Relaxed crystal structures

ZrBr2 (P63/mmc), relaxed in r2SCAN:
{"group": "P6_3/mmc", "cell": {"a": 3.556, "c": 14.33}, "sites": [["Zr", "2c", "1/3", "2/3", 0.25], ["Br", "4f", "1/3", "2/3", 0.6225]]}

ZrI2 (P63/mmc), relaxed in r2SCAN:
{"group": "P6_3/mmc", "cell": {"a": 3.826, "c": 15.367}, "sites": [["Zr", "2c", "1/3", "2/3", 0.25], ["I", "4f", "1/3", "2/3", 0.6237]]}

ZrI2 (P63/mmc), relaxed in HSEsol:
{"group": "P6_3/mmc", "cell": {"a": 3.745, "c": 14.972}, "sites": [["Zr", "2c", "1/3", "2/3", 0.25], ["I", "4f", "1/3", "2/3", 0.6217]]}

ZrIBr (Pnnm), relaxed in r2SCAN:
{"group": "Pnnm", "cell": {"a": 6.358, "b": 15.048, "c": 3.703}, "sites": [["Zr", "4g", -0.1296, 0.2498, 0], ["I", "4g", 0.2054, 0.3844, 0], ["Br", "4g", 0.2035, 0.1337, 0]]}

ZrIBr (Pnnm), no spin, relaxed in r2SCAN:
{"group": "Pnnm", "cell": {"a": 6.358, "b": 15.05, "c": 3.703}, "sites": [["Zr", "4g", -0.1298, 0.2498, 0], ["I", "4g", 0.2052, 0.3844, 0], ["Br", "4g", 0.2032, 0.1337, 0]]}

TlCuZrTe3 (Cmcm), relaxed in r2SCAN:
{"group": "Cmcm", "cell": {"a": 4.112, "b": 15.496, "c": 10.866}, "sites": [["Zr", "4a", 0, 0, 0], ["Cu", "4c", 0, 0.4671, 0.25], ["Tl", "4c", 0, 0.7535, 0.25], ["Te", "8f", 0, 0.3707, 0.055], ["Te", "4c", 0, 0.0711, 0.25]]}

TlCuZrSe3 (Cmcm), relaxed in r2SCAN:
{"group": "Cmcm", "cell": {"a": 3.871, "b": 14.686, "c": 10.185}, "sites": [["Zr", "4a", 0, 0, 0], ["Cu", "4c", 0, 0.4644, 0.25], ["Tl", "4c", 0, 0.7491, 0.25], ["Se", "8f", 0, 0.3749, 0.052], ["Se", "4c", 0, 0.0659, 0.25]]}

ZrIBr (Cm), relaxed in r2SCAN:
{"group": "Cm", "cell": {"a": 15.086, "b": 3.704, "c": 6.357, "beta": 93.24}, "sites": [["Zr", "2a", 0, 0, 0], ["Zr", "2a", 0.5007, 0, 0.5002], ["I", "2a", 0.1347, 0, 0.3526], ["Br", "2a", 0.8843, 0, 0.3177], ["Br", "2a", 0.6164, 0, 0.849], ["I", "2a", 0.366, 0, 0.8169]]}

CrZr6I12 (R-3), relaxed in r2SCAN:
{"group": "R-3", "cell": {"a": 15.067, "c": 10.371}, "sites": [["Cr", "3a", 0, 0, 0], ["Zr", "18f", 0.8933, 0.8509, 0.1387], ["I", "18f", 0.3064, 0.2267, 0.0022], ["I", "18f", 0.1257, 0.1765, 0.3221]]}

Zr7I6Br8 (R3), relaxed in r2SCAN:
{"group": "R3", "cell": {"a": 9.701, "c": 22.844}, "sites": [["Zr", "3a", 0, 0, 0], ["Zr", "9b", 0.1444, 0.4303, -0.0023], ["Zr", "9b", 0.8571, 0.5714, -0.0042], ["Br", "3a", 0, 0, 0.4091], ["Br", "3a", 0, 0, 0.253], ["I", "9b", 0.1963, 0.2436, 0.0865], ["Br", "9b", 0.4793, 0.0986, 0.0736], ["I", "9b", 0.4708, 0.0892, -0.0922], ["Br", "9b", 0.1866, 0.2351, -0.0793]]}

ZrIBr (R3m), relaxed in r2SCAN:
{"group": "R3m", "cell": {"a": 3.7, "c": 22.248}, "sites": [["Zr", "3a", 0, 0, 0], ["I", "3a", 0, 0, 0.4222], ["Br", "3a", 0, 0, 0.2531]]}
